Relaxed structures from a DFT study of these cases:
- Ti in place of one Ta atom 1.3 Å below the Al-terminated Al3Ta(110) surface
- Ti in place of one Ta atom 4.0 Å below the Al-terminated Al3Ta(110) surface

They can include metastable forms, forms that only their symmetry keeps from distorting, and reference structures, such as a clean host or a free molecule. Many lattices were held, and may come from another functional. Learned potentials proposed many of the starting structures, and made any amorphous part.

A slab (42 Al, 11 Ta and 1 Ti atoms), relaxed in rev-vdW-DF2 with the first 18 atoms held:
54
Lattice="8.5481 0 0 -4.2741 8.1571 0 0 0 24.4" pbc="T T F"
Al 2.137 1.359 5.5
Al 6.411 1.359 5.5
Al -2.137 4.079 5.5
Al 2.137 4.079 5.5
Al -2.137 6.798 5.5
Al 2.137 6.798 5.5
Ta 0 0 6.859
Al 4.274 0 6.859
Al 0 2.719 6.859
Ta 4.274 2.719 6.859
Ta 0 5.438 6.859
Al 4.274 5.438 6.859
Al 2.137 1.359 8.219
Al 6.411 1.359 8.219
Al -2.137 4.079 8.219
Al 2.137 4.079 8.219
Al -2.137 6.798 8.219
Al 2.137 6.798 8.219
Al 0.001 -0.001 9.588
Ta 4.274 0.001 9.604
Ta 0 2.718 9.605
Al 4.276 2.72 9.588
Al 0.001 5.438 9.591
Ta 4.274 5.438 9.609
Al 2.137 1.36 10.943
Al 6.411 1.36 10.943
Al 2.14 4.08 10.948
Al 6.409 4.08 10.947
Al -2.139 6.796 10.947
Al 2.139 6.797 10.947
Ta 8.548 -0.001 12.302
Al 0.002 2.721 12.314
Ta 4.274 2.721 12.302
Ta -0.001 5.438 12.306
Al 4.276 5.439 12.346
Al 0.001 8.156 12.314
Al 2.137 1.36 13.638
Al 6.411 1.36 13.638
Al 2.147 4.078 13.656
Al 6.4 4.077 13.657
Al -2.148 6.8 13.656
Al 2.146 6.799 13.655
Ta 4.273 0.004 15.018
Ta -0.001 2.715 15.018
Ti 4.273 5.438 15.073
Al 4.273 2.739 15.222
Al -0.002 5.438 15.19
Al 4.273 8.137 15.221
Al 2.137 1.36 16.275
Al 6.411 1.359 16.275
Al -2.132 4.081 16.3
Al 2.128 4.081 16.298
Al -2.131 6.795 16.299
Al 2.128 6.795 16.297

A slab (42 Al, 11 Ta and 1 Ti atoms), relaxed in rev-vdW-DF2 with the first 18 atoms held:
54
Lattice="8.5481 0 0 -4.2741 8.1571 0 0 0 24.4" pbc="T T F"
Al 2.137 1.359 5.5
Al 6.411 1.359 5.5
Al -2.137 4.079 5.5
Al 2.137 4.079 5.5
Al -2.137 6.798 5.5
Al 2.137 6.798 5.5
Ta 0 0 6.859
Al 4.274 0 6.859
Al 0 2.719 6.859
Ta 4.274 2.719 6.859
Ta 0 5.438 6.859
Al 4.274 5.438 6.859
Al 2.137 1.359 8.219
Al 6.411 1.359 8.219
Al -2.137 4.079 8.219
Al 2.137 4.079 8.219
Al -2.137 6.798 8.219
Al 2.137 6.798 8.219
Al 0.001 0 9.603
Ta 4.274 0 9.608
Ta 0 2.718 9.607
Al 4.276 2.717 9.591
Al 0.002 5.441 9.591
Ta 4.274 5.439 9.607
Al 2.132 1.358 10.946
Al 6.418 1.359 10.946
Al -2.136 4.079 10.945
Al 2.138 4.079 10.945
Al -2.142 6.799 10.946
Al 2.144 6.799 10.946
Ti 0.001 0 12.306
Al 4.277 0 12.317
Al 0.003 2.697 12.316
Ta 4.275 2.724 12.305
Ta 0.001 5.434 12.305
Al 4.276 5.461 12.317
Al 2.133 1.358 13.636
Al 6.418 1.359 13.636
Al -2.136 4.079 13.641
Al 2.138 4.079 13.641
Al -2.141 6.799 13.636
Al 2.144 6.799 13.636
Ta 4.275 0 15.027
Ta 0.001 2.718 15.026
Ta 4.275 5.44 15.026
Al 0.001 0 15.225
Al 4.276 2.721 15.215
Al 0.002 5.437 15.215
Al 2.139 1.362 16.278
Al 6.412 1.362 16.278
Al -2.135 4.079 16.279
Al 2.139 4.079 16.279
Al -2.135 6.796 16.278
Al 2.138 6.796 16.278
